Relaxed structures from a DFT study of these cases:
- Cu in place of one Si atom in the top plane of the Si-terminated NbSi2(10-12) surface
- Cu in place of one Si atom 0.4 Å below the Si-terminated NbSi2(10-12) surface
- Cu in place of one Si atom 1.9 Å below the Si-terminated NbSi2(10-12) surface
- Cu in place of one Si atom 4.1 Å below the Si-terminated NbSi2(10-12) surface

They can include metastable forms, forms that only their symmetry keeps from distorting, and reference structures, such as a clean host or a free molecule. Many lattices were held, and may come from another functional. Learned potentials proposed many of the starting structures, and made any amorphous part.

A slab (1 Cu, 24 Nb and 51 Si atoms), relaxed in rev-vdW-DF2 with the first 24 atoms held:
76
Lattice="9.6135 0 0 0 10.6258 0 0 0 23.9" pbc="T T F"
Si 1.15 6.619 5.537
Si 5.957 6.619 5.537
Si 3.553 10.208 5.5
Si 8.36 10.208 5.5
Si 2.403 2.51 5.987
Si 7.21 2.51 5.987
Si 3.657 5.579 6.362
Si 8.464 5.579 6.362
Nb 1.202 9.098 6.381
Nb 6.008 9.098 6.381
Nb 0 1.47 6.812
Nb 4.807 1.47 6.812
Nb 1.202 4.468 7.243
Nb 6.008 4.468 7.243
Si 3.657 7.987 7.262
Si 8.464 7.987 7.262
Si 2.403 0.43 7.637
Si 7.21 0.43 7.637
Si 3.553 3.358 8.124
Si 8.36 3.358 8.124
Si 1.15 6.947 8.087
Si 5.957 6.947 8.087
Si 0 9.874 8.573
Si 4.807 9.874 8.573
Si 1.251 2.302 8.931
Si 6.059 2.303 8.928
Nb 3.594 5.83 8.97
Nb 8.399 5.832 8.978
Nb 2.39 8.822 9.413
Nb 7.197 8.823 9.412
Nb 3.603 1.201 9.835
Nb 8.408 1.201 9.832
Si 1.244 4.714 9.826
Si 6.049 4.711 9.827
Si 4.796 7.798 10.222
Si 9.601 7.795 10.22
Si 1.138 0.091 10.724
Si 5.942 0.093 10.722
Si 3.554 3.691 10.691
Si 8.359 3.692 10.704
Si 2.391 6.614 11.152
Si 7.189 6.613 11.164
Nb 6.009 2.584 11.547
Nb 1.198 2.582 11.552
Si 3.652 9.694 11.556
Si 8.457 9.692 11.559
Nb 0.002 5.612 11.972
Nb 4.811 5.593 11.979
Si 3.662 1.486 12.438
Si 8.466 1.483 12.434
Nb 1.179 8.563 12.413
Nb 5.992 8.57 12.419
Si 7.202 4.548 12.835
Si 2.392 4.555 12.797
Si 1.162 0.394 13.342
Si 5.968 0.399 13.327
Si 3.54 7.459 13.271
Si 8.332 7.459 13.293
Si 9.612 3.343 13.791
Si 4.784 3.354 13.752
Nb 3.557 9.936 14.13
Nb 8.377 9.938 14.135
Si 6 6.428 14.283
Si 1.218 6.468 14.293
Nb 2.397 2.338 14.499
Nb 7.201 2.306 14.516
Nb 3.589 5.314 14.931
Nb 8.459 5.327 14.941
Si 1.224 8.978 15.047
Si 5.999 8.988 15.037
Si 4.875 1.322 15.322
Si 0.031 1.354 15.314
Si 1.184 4.375 15.705
Si 3.891 7.761 15.663
Si 8.794 7.76 15.68
Cu 6.098 4.349 15.763

A slab (1 Cu, 24 Nb and 51 Si atoms), relaxed in rev-vdW-DF2 with the first 24 atoms held:
76
Lattice="9.6135 0 0 0 10.6258 0 0 0 23.9" pbc="T T F"
Si 1.15 6.619 5.537
Si 5.957 6.619 5.537
Si 3.553 10.208 5.5
Si 8.36 10.208 5.5
Si 2.403 2.51 5.987
Si 7.21 2.51 5.987
Si 3.657 5.579 6.362
Si 8.464 5.579 6.362
Nb 1.202 9.098 6.381
Nb 6.008 9.098 6.381
Nb 0 1.47 6.812
Nb 4.807 1.47 6.812
Nb 1.202 4.468 7.243
Nb 6.008 4.468 7.243
Si 3.657 7.987 7.262
Si 8.464 7.987 7.262
Si 2.403 0.43 7.637
Si 7.21 0.43 7.637
Si 3.553 3.358 8.124
Si 8.36 3.358 8.124
Si 1.15 6.947 8.087
Si 5.957 6.947 8.087
Si 0 9.874 8.573
Si 4.807 9.874 8.573
Si 1.255 2.306 8.921
Si 6.058 2.305 8.924
Nb 3.598 5.84 8.981
Nb 8.394 5.841 8.989
Nb 2.395 8.82 9.415
Nb 7.2 8.817 9.419
Nb 3.606 1.201 9.834
Nb 8.411 1.195 9.829
Si 1.254 4.721 9.813
Si 6.047 4.724 9.826
Si 0 7.807 10.239
Si 4.812 7.809 10.258
Si 1.144 0.084 10.705
Si 5.946 0.074 10.714
Si 3.553 3.695 10.673
Si 8.36 3.677 10.659
Si 2.374 6.634 11.153
Si 7.16 6.634 11.19
Nb 1.189 2.586 11.531
Nb 6.002 2.589 11.54
Si 3.651 9.684 11.563
Si 8.444 9.704 11.554
Nb 9.603 5.578 11.945
Nb 4.799 5.576 11.982
Si 3.655 1.487 12.433
Si 8.47 1.479 12.434
Nb 1.178 8.571 12.487
Nb 5.964 8.585 12.515
Si 2.398 4.525 12.772
Si 7.248 4.521 12.786
Si 1.141 0.454 13.243
Si 5.92 0.495 13.214
Si 8.401 7.491 13.213
Si 3.494 7.445 13.314
Si 9.609 3.327 13.767
Si 4.797 3.367 13.757
Nb 3.566 9.965 14.125
Nb 8.375 9.998 14.118
Si 1.247 6.365 14.162
Nb 2.41 2.328 14.508
Nb 7.204 2.279 14.513
Si 5.984 5.753 14.484
Nb 3.524 5.255 14.936
Nb 8.532 5.333 14.91
Cu 7.038 7.705 15.158
Si 1.211 9.485 15.224
Si 5.956 9.727 15.231
Si 0.096 1.294 15.351
Si 4.845 1.375 15.371
Si 4.513 7.71 15.495
Si 1.153 4.29 15.717
Si 9.344 7.732 15.667

A slab (1 Cu, 24 Nb and 51 Si atoms), relaxed in rev-vdW-DF2 with the first 24 atoms held:
76
Lattice="9.6135 0 0 0 10.6258 0 0 0 23.9" pbc="T T F"
Si 1.15 6.619 5.537
Si 5.957 6.619 5.537
Si 3.553 10.208 5.5
Si 8.36 10.208 5.5
Si 2.403 2.51 5.987
Si 7.21 2.51 5.987
Si 3.657 5.579 6.362
Si 8.464 5.579 6.362
Nb 1.202 9.098 6.381
Nb 6.008 9.098 6.381
Nb 0 1.47 6.812
Nb 4.807 1.47 6.812
Nb 1.202 4.468 7.243
Nb 6.008 4.468 7.243
Si 3.657 7.987 7.262
Si 8.464 7.987 7.262
Si 2.403 0.43 7.637
Si 7.21 0.43 7.637
Si 3.553 3.358 8.124
Si 8.36 3.358 8.124
Si 1.15 6.947 8.087
Si 5.957 6.947 8.087
Si 0 9.874 8.573
Si 4.807 9.874 8.573
Si 1.249 2.302 8.935
Si 6.059 2.304 8.928
Nb 3.594 5.832 8.975
Nb 8.399 5.833 8.973
Nb 2.391 8.821 9.412
Nb 7.196 8.825 9.41
Nb 3.599 1.2 9.828
Nb 8.413 1.204 9.842
Si 1.244 4.71 9.829
Si 6.053 4.715 9.827
Si 4.796 7.798 10.221
Si 9.604 7.794 10.221
Si 1.145 0.092 10.731
Si 5.939 0.096 10.72
Si 3.55 3.692 10.695
Si 8.362 3.695 10.699
Si 2.384 6.622 11.15
Si 7.193 6.621 11.155
Si 8.457 9.683 11.548
Nb 1.206 2.583 11.564
Nb 6.013 2.586 11.551
Si 3.649 9.693 11.554
Nb 0.004 5.605 11.976
Nb 4.809 5.609 11.966
Si 3.66 1.476 12.423
Nb 1.18 8.574 12.406
Nb 5.998 8.58 12.414
Si 8.459 1.467 12.454
Si 2.383 4.566 12.799
Si 7.194 4.563 12.797
Si 5.96 0.407 13.327
Si 3.529 7.468 13.271
Si 8.35 7.452 13.277
Si 1.154 0.394 13.39
Si 4.785 3.348 13.78
Si 9.61 3.321 13.801
Nb 3.556 9.943 14.132
Nb 8.341 9.913 14.103
Si 1.182 6.47 14.306
Si 5.98 6.476 14.283
Nb 2.44 2.362 14.482
Nb 7.168 2.368 14.485
Nb 3.603 5.324 14.93
Nb 8.405 5.293 14.953
Si 1.191 9.021 15.039
Si 6.02 8.991 15.051
Si 4.857 1.342 15.313
Cu 9.54 1.308 15.368
Si 1.185 4.368 15.688
Si 5.963 4.407 15.687
Si 3.946 7.756 15.665
Si 8.712 7.753 15.665

A slab (1 Cu, 24 Nb and 51 Si atoms), relaxed in rev-vdW-DF2 with the first 24 atoms held:
76
Lattice="9.6135 0 0 0 10.6258 0 0 0 23.9" pbc="T T F"
Si 1.15 6.619 5.537
Si 5.957 6.619 5.537
Si 3.553 10.208 5.5
Si 8.36 10.208 5.5
Si 2.403 2.51 5.987
Si 7.21 2.51 5.987
Si 3.657 5.579 6.362
Si 8.464 5.579 6.362
Nb 1.202 9.098 6.381
Nb 6.008 9.098 6.381
Nb 0 1.47 6.812
Nb 4.807 1.47 6.812
Nb 1.202 4.468 7.243
Nb 6.008 4.468 7.243
Si 3.657 7.987 7.262
Si 8.464 7.987 7.262
Si 2.403 0.43 7.637
Si 7.21 0.43 7.637
Si 3.553 3.358 8.124
Si 8.36 3.358 8.124
Si 1.15 6.947 8.087
Si 5.957 6.947 8.087
Si 0 9.874 8.573
Si 4.807 9.874 8.573
Si 1.25 2.306 8.932
Si 6.057 2.3 8.92
Nb 3.59 5.833 8.973
Nb 8.405 5.832 8.976
Nb 2.387 8.827 9.41
Nb 7.196 8.821 9.411
Nb 3.606 1.204 9.845
Nb 8.404 1.199 9.829
Si 1.245 4.714 9.83
Si 6.048 4.708 9.829
Si 4.783 7.802 10.217
Si 9.602 7.796 10.219
Si 1.135 0.094 10.727
Si 5.935 0.077 10.727
Si 3.578 3.691 10.707
Si 8.351 3.698 10.705
Si 2.38 6.616 11.167
Si 7.199 6.607 11.163
Nb 6.041 2.543 11.499
Nb 1.197 2.594 11.546
Si 3.642 9.714 11.571
Si 8.457 9.691 11.554
Nb 0.003 5.606 11.973
Nb 4.805 5.656 11.955
Si 8.474 1.477 12.427
Nb 1.17 8.568 12.414
Nb 5.979 8.561 12.406
Si 3.658 1.535 12.457
Si 2.464 4.522 12.834
Si 7.097 4.525 12.836
Si 1.18 0.394 13.344
Si 3.518 7.46 13.3
Si 8.326 7.451 13.277
Si 6.027 0.375 13.356
Cu 4.778 3.438 13.658
Si 9.602 3.364 13.77
Nb 3.563 9.935 14.134
Nb 8.383 9.926 14.132
Si 1.168 6.484 14.317
Si 5.955 6.473 14.329
Nb 2.347 2.364 14.516
Nb 7.248 2.357 14.506
Nb 8.383 5.301 14.933
Nb 3.559 5.35 15.027
Si 6.01 8.938 15.031
Si 1.196 8.959 15.042
Si 4.821 1.51 15.109
Si 0.024 1.353 15.286
Si 5.89 4.347 15.641
Si 1.131 4.409 15.696
Si 8.704 7.738 15.673
Si 3.82 7.792 15.699

A slab (1 Cu, 24 Nb and 51 Si atoms), relaxed in rev-vdW-DF2 with the first 24 atoms held:
76
Lattice="9.6135 0 0 0 10.6258 0 0 0 23.9" pbc="T T F"
Si 1.15 6.619 5.537
Si 5.957 6.619 5.537
Si 3.553 10.208 5.5
Si 8.36 10.208 5.5
Si 2.403 2.51 5.987
Si 7.21 2.51 5.987
Si 3.657 5.579 6.362
Si 8.464 5.579 6.362
Nb 1.202 9.098 6.381
Nb 6.008 9.098 6.381
Nb 0 1.47 6.812
Nb 4.807 1.47 6.812
Nb 1.202 4.468 7.243
Nb 6.008 4.468 7.243
Si 3.657 7.987 7.262
Si 8.464 7.987 7.262
Si 2.403 0.43 7.637
Si 7.21 0.43 7.637
Si 3.553 3.358 8.124
Si 8.36 3.358 8.124
Si 1.15 6.947 8.087
Si 5.957 6.947 8.087
Si 0 9.874 8.573
Si 4.807 9.874 8.573
Si 1.256 2.294 8.934
Si 6.053 2.301 8.934
Nb 3.594 5.829 8.968
Nb 8.408 5.838 8.972
Nb 2.389 8.834 9.405
Nb 7.18 8.814 9.353
Nb 3.604 1.198 9.831
Nb 8.406 1.227 9.812
Si 1.238 4.713 9.825
Si 6.064 4.714 9.828
Si 4.791 7.8 10.212
Si 9.564 7.86 10.251
Si 3.559 3.693 10.691
Si 8.368 3.688 10.698
Si 1.056 0.058 10.75
Si 6.039 0.061 10.758
Si 2.379 6.614 11.136
Si 7.191 6.651 11.139
Nb 1.218 2.576 11.542
Nb 6.014 2.579 11.543
Si 3.652 9.699 11.548
Cu 8.407 9.68 11.616
Nb 0.001 5.602 11.98
Nb 4.81 5.604 11.976
Si 8.453 1.397 12.424
Si 3.66 1.472 12.424
Nb 1.226 8.542 12.425
Nb 5.927 8.538 12.438
Si 2.387 4.555 12.791
Si 7.196 4.559 12.784
Si 8.365 7.585 13.152
Si 1.171 0.37 13.334
Si 6.027 0.364 13.335
Si 3.51 7.438 13.282
Si 9.599 3.326 13.743
Si 4.804 3.343 13.772
Nb 3.563 9.914 14.127
Si 1.169 6.473 14.307
Si 5.993 6.473 14.314
Nb 8.373 9.953 14.274
Nb 2.405 2.348 14.491
Nb 7.207 2.361 14.494
Nb 3.599 5.294 14.94
Nb 8.405 5.28 14.924
Si 1.189 8.938 15.045
Si 5.98 8.943 15.069
Si 4.862 1.316 15.259
Si 0.062 1.361 15.285
Si 8.549 7.705 15.601
Si 1.166 4.371 15.666
Si 5.972 4.386 15.686
Si 3.874 7.736 15.68
